Relaxed structures: TiRu2Sn

In TiRu2Sn, every Ru atom was replaced by Fe or Os. Each began in the structure of TiRu2Sn, and the atoms and the lattice relaxed within its symmetry.

TiRu2Sn (Fm-3m), relaxed in rSCAN (VASP):
{"group": "Fm-3m", "cell": {"a": 6.255}, "sites": [["Ru", "8c", 0.25, 0.25, 0.25], ["Sn", "4b", 0, 0, 0.5], ["Ti", "4a", 0, 0, 0]]}

TiRu2Sn (Fm-3m), relaxed in HSE06 (our DFT code):
{"group": "Fm-3m", "cell": {"a": 6.224}, "sites": [["Ru", "8c", 0.25, 0.25, 0.25], ["Sn", "4b", 0, 0, 0.5], ["Ti", "4a", 0, 0, 0]]}

TiRu2Sn (Fm-3m), relaxed in HSEsol (our DFT code):
{"group": "Fm-3m", "cell": {"a": 6.18}, "sites": [["Ru", "8c", 0.25, 0.25, 0.25], ["Sn", "4b", 0, 0, 0.5], ["Ti", "4a", 0, 0, 0]]}

TiOs2Sn (Fm-3m), relaxed in PBEsol (our DFT code):
{"group": "Fm-3m", "cell": {"a": 6.263}, "sites": [["Os", "8c", 0.25, 0.25, 0.25], ["Sn", "4b", 0, 0, 0.5], ["Ti", "4a", 0, 0, 0]]}

TiOs2Sn (Fm-3m), relaxed in LDA (VASP):
{"group": "Fm-3m", "cell": {"a": 6.239}, "sites": [["Os", "8c", 0.25, 0.25, 0.25], ["Sn", "4b", 0, 0, 0.5], ["Ti", "4a", 0, 0, 0]]}

TiOs2Sn (Fm-3m), relaxed in rSCAN (VASP):
{"group": "Fm-3m", "cell": {"a": 6.294}, "sites": [["Os", "8c", 0.25, 0.25, 0.25], ["Sn", "4b", 0, 0, 0.5], ["Ti", "4a", 0, 0, 0]]}

TiOs2Sn (Fm-3m), relaxed in HSE06 (our DFT code):
{"group": "Fm-3m", "cell": {"a": 6.265}, "sites": [["Os", "8c", 0.25, 0.25, 0.25], ["Sn", "4b", 0, 0, 0.5], ["Ti", "4a", 0, 0, 0]]}

TiOs2Sn (Fm-3m), relaxed in HSEsol (our DFT code):
{"group": "Fm-3m", "cell": {"a": 6.225}, "sites": [["Os", "8c", 0.25, 0.25, 0.25], ["Sn", "4b", 0, 0, 0.5], ["Ti", "4a", 0, 0, 0]]}

TiFe2Sn (Fm-3m), held on the lattice of TiRu2Sn, spin-polarized, relaxed in r2SCAN (our DFT code) (doubtful):
{"group": "Fm-3m", "cell": {"a": 6.252}, "sites": [["Fe", "8c", 0.25, 0.25, 0.25], ["Sn", "4b", 0, 0, 0.5], ["Ti", "4a", 0, 0, 0]]}

TiFe2Sn (Fm-3m), held on the lattice of TiRu2Sn, spin-polarized, relaxed in PBEsol (our DFT code) (doubtful):
{"group": "Fm-3m", "cell": {"a": 6.222}, "sites": [["Fe", "8c", 0.25, 0.25, 0.25], ["Sn", "4b", 0, 0, 0.5], ["Ti", "4a", 0, 0, 0]]}

TiFe2Sn (Fm-3m), held on the lattice of TiRu2Sn, spin-polarized, relaxed in LDA (VASP) (doubtful):
{"group": "Fm-3m", "cell": {"a": 6.185}, "sites": [["Fe", "8c", 0.25, 0.25, 0.25], ["Sn", "4b", 0, 0, 0.5], ["Ti", "4a", 0, 0, 0]]}

TiFe2Sn (Fm-3m), held on the lattice of TiRu2Sn, spin-polarized, relaxed in rSCAN (VASP) (doubtful):
{"group": "Fm-3m", "cell": {"a": 6.255}, "sites": [["Fe", "8c", 0.25, 0.25, 0.25], ["Sn", "4b", 0, 0, 0.5], ["Ti", "4a", 0, 0, 0]]}
